Relaxed structures from a DFT study of a vacancy of Si in Si (Fd-3m)

They can include metastable forms, forms that only their symmetry keeps from distorting, and reference structures, such as a clean host or a free molecule. Many lattices were held, and may come from another functional. Learned potentials proposed many of the starting structures, and made any amorphous part.

A supercell with the defect (215 Si atoms), relaxed in r2SCAN:
215
Lattice="16.3327 0 0 0 0 16.3327 0 -16.3327 0" pbc="T T T"
Si 0.666 -15.65 0.678
Si 11.641 -15.628 0.656
Si 3.402 -12.952 0.682
Si 8.84 -12.986 0.699
Si 14.306 -12.912 0.677
Si 0.697 -10.203 0.681
Si 6.133 -10.219 0.686
Si 11.547 -10.221 0.682
Si 3.423 -7.474 0.682
Si 8.838 -7.475 0.685
Si 14.278 -7.496 0.68
Si 0.664 -4.785 0.678
Si 6.13 -4.708 0.698
Si 11.576 -4.749 0.677
Si 3.323 -2.072 0.658
Si 14.304 -2.046 0.676
Si 8.911 -1.779 0.923
Si 6.065 -15.943 0.971
Si 10.252 -14.322 2.027
Si 15.652 -14.28 2.041
Si 2.051 -11.575 2.049
Si 7.487 -11.597 2.041
Si 12.927 -11.568 2.037
Si 4.777 -8.846 2.042
Si 10.195 -8.846 2.04
Si 15.655 -8.847 2.044
Si 2.047 -6.123 2.037
Si 7.485 -6.096 2.039
Si 12.924 -6.121 2.046
Si 4.721 -3.366 2.026
Si 15.652 -3.413 2.041
Si 2.012 -0.681 2.042
Si 12.958 -0.679 2.04
Si 4.729 -14.339 2.071
Si 10.244 -3.359 2.054
Si 8.911 -15.894 3.14
Si 6.05 -1.757 3.116
Si 3.323 -15.63 3.433
Si 14.304 -15.648 3.407
Si 6.133 -12.983 3.389
Si 0.663 -12.91 3.407
Si 11.58 -12.938 3.404
Si 3.424 -10.22 3.402
Si 8.839 -10.219 3.399
Si 14.277 -10.197 3.402
Si 0.695 -7.494 3.402
Si 6.132 -7.473 3.399
Si 11.544 -7.471 3.4
Si 3.394 -4.751 3.402
Si 14.306 -4.782 3.406
Si 8.836 -4.702 3.38
Si 11.64 -2.063 3.425
Si 0.666 -2.047 3.408
Si 7.526 -14.46 4.593
Si 7.443 -3.214 4.575
Si 4.722 -0.665 4.726
Si 10.243 -0.693 4.72
Si 1.994 -14.265 4.79
Si 12.944 -14.287 4.766
Si 4.785 -11.596 4.758
Si 10.203 -11.587 4.751
Si 15.641 -11.549 4.768
Si 2.063 -8.851 4.762
Si 7.486 -8.845 4.758
Si 12.908 -8.838 4.76
Si 4.771 -6.102 4.751
Si 10.183 -6.091 4.753
Si 15.663 -6.14 4.767
Si 2.029 -3.405 4.766
Si 12.972 -3.424 4.786
Si 15.652 -0.68 4.774
Si 8.84 -13.021 6.033
Si 6.138 -4.661 6.022
Si 6.13 -15.669 6.069
Si 0.664 -15.65 6.146
Si 11.576 -15.649 6.11
Si 3.403 -12.93 6.126
Si 14.293 -12.921 6.134
Si 0.689 -10.201 6.126
Si 6.131 -10.219 6.117
Si 11.554 -10.212 6.122
Si 3.42 -7.478 6.121
Si 8.84 -7.47 6.115
Si 14.283 -7.49 6.124
Si 0.68 -4.771 6.132
Si 11.565 -4.762 6.123
Si 3.394 -2.041 6.112
Si 8.836 -2.019 6.063
Si 14.306 -2.045 6.144
Si 7.494 -11.618 7.436
Si 7.475 -6.069 7.43
Si 4.785 -14.299 7.457
Si 10.202 -14.303 7.466
Si 15.643 -14.287 7.504
Si 2.048 -11.565 7.49
Si 12.92 -11.566 7.488
Si 4.775 -8.848 7.482
Si 10.196 -8.842 7.481
Si 15.652 -8.845 7.484
Si 2.053 -6.126 7.487
Si 12.923 -6.125 7.486
Si 4.771 -3.39 7.462
Si 10.183 -3.392 7.451
Si 15.663 -3.406 7.501
Si 2.047 -0.676 7.484
Si 7.485 -0.679 7.457
Si 12.925 -0.685 7.483
Si 3.424 -15.654 8.835
Si 8.839 -15.656 8.836
Si 6.131 -12.939 8.835
Si 11.554 -12.933 8.841
Si 8.842 -10.227 8.827
Si 14.291 -10.208 8.847
Si 0.682 -7.485 8.846
Si 6.134 -7.463 8.824
Si 11.563 -7.487 8.848
Si 3.42 -4.76 8.839
Si 8.84 -4.754 8.831
Si 6.132 -2.038 8.834
Si 11.544 -2.039 8.832
Si 14.279 -15.652 8.857
Si 0.69 -12.93 8.854
Si 3.412 -10.205 8.851
Si 14.283 -4.763 8.851
Si 0.695 -2.041 8.855
Si 2.064 -14.294 10.205
Si 7.486 -14.296 10.208
Si 12.91 -14.293 10.214
Si 4.775 -11.573 10.207
Si 10.197 -11.573 10.211
Si 15.653 -11.57 10.209
Si 2.044 -8.847 10.208
Si 7.483 -8.847 10.208
Si 12.928 -8.846 10.207
Si 4.775 -6.121 10.209
Si 10.196 -6.12 10.203
Si 15.652 -6.123 10.206
Si 2.063 -3.401 10.212
Si 7.486 -3.397 10.206
Si 12.908 -3.399 10.199
Si 4.777 -0.681 10.207
Si 10.195 -0.679 10.208
Si 15.655 -0.683 10.208
Si 0.697 -15.653 11.564
Si 6.133 -15.658 11.581
Si 11.547 -15.654 11.582
Si 3.422 -12.935 11.579
Si 8.84 -12.939 11.583
Si 14.284 -12.931 11.565
Si 0.683 -10.21 11.571
Si 6.134 -10.232 11.593
Si 11.563 -10.206 11.567
Si 3.411 -7.49 11.566
Si 8.842 -7.466 11.588
Si 14.29 -7.486 11.569
Si 0.689 -4.765 11.562
Si 6.131 -4.756 11.58
Si 11.554 -4.761 11.573
Si 3.425 -2.041 11.581
Si 8.839 -2.038 11.58
Si 14.277 -2.041 11.558
Si 15.663 -14.288 12.914
Si 2.054 -11.568 12.929
Si 12.925 -11.567 12.928
Si 10.197 -8.85 12.934
Si 4.775 -8.846 12.934
Si 15.653 -8.848 12.931
Si 2.048 -6.129 12.926
Si 12.92 -6.127 12.927
Si 10.202 -3.39 12.948
Si 15.641 -3.407 12.91
Si 2.051 -0.688 12.935
Si 12.927 -0.676 12.929
Si 4.774 -14.306 12.954
Si 10.187 -14.299 12.959
Si 7.475 -11.624 12.985
Si 7.494 -6.075 12.979
Si 4.785 -3.397 12.957
Si 7.487 -0.681 12.958
Si 3.402 -15.653 14.313
Si 8.84 -15.671 14.348
Si 14.306 -15.649 14.272
Si 0.681 -12.924 14.285
Si 11.567 -12.93 14.291
Si 3.422 -10.218 14.296
Si 8.84 -10.222 14.3
Si 14.284 -10.204 14.291
Si 0.69 -7.494 14.291
Si 6.131 -7.474 14.3
Si 11.554 -7.48 14.294
Si 3.403 -4.765 14.291
Si 14.293 -4.773 14.282
Si 0.663 -2.046 14.271
Si 6.133 -2.028 14.344
Si 11.58 -2.043 14.3
Si 6.138 -13.033 14.394
Si 8.84 -4.672 14.382
Si 12.973 -14.267 15.628
Si 15.663 -11.554 15.649
Si 15.643 -6.143 15.648
Si 1.994 -3.429 15.626
Si 12.943 -3.405 15.648
Si 15.652 -0.68 15.641
Si 2.03 -14.291 15.652
Si 4.774 -11.593 15.667
Si 10.186 -11.598 15.66
Si 12.91 -8.853 15.654
Si 2.064 -8.844 15.654
Si 7.486 -8.847 15.657
Si 4.784 -6.096 15.659
Si 10.202 -6.105 15.664
Si 4.729 -0.71 15.7
Si 10.252 -0.665 15.683
Si 7.445 -14.479 15.84
Si 7.526 -3.232 15.822
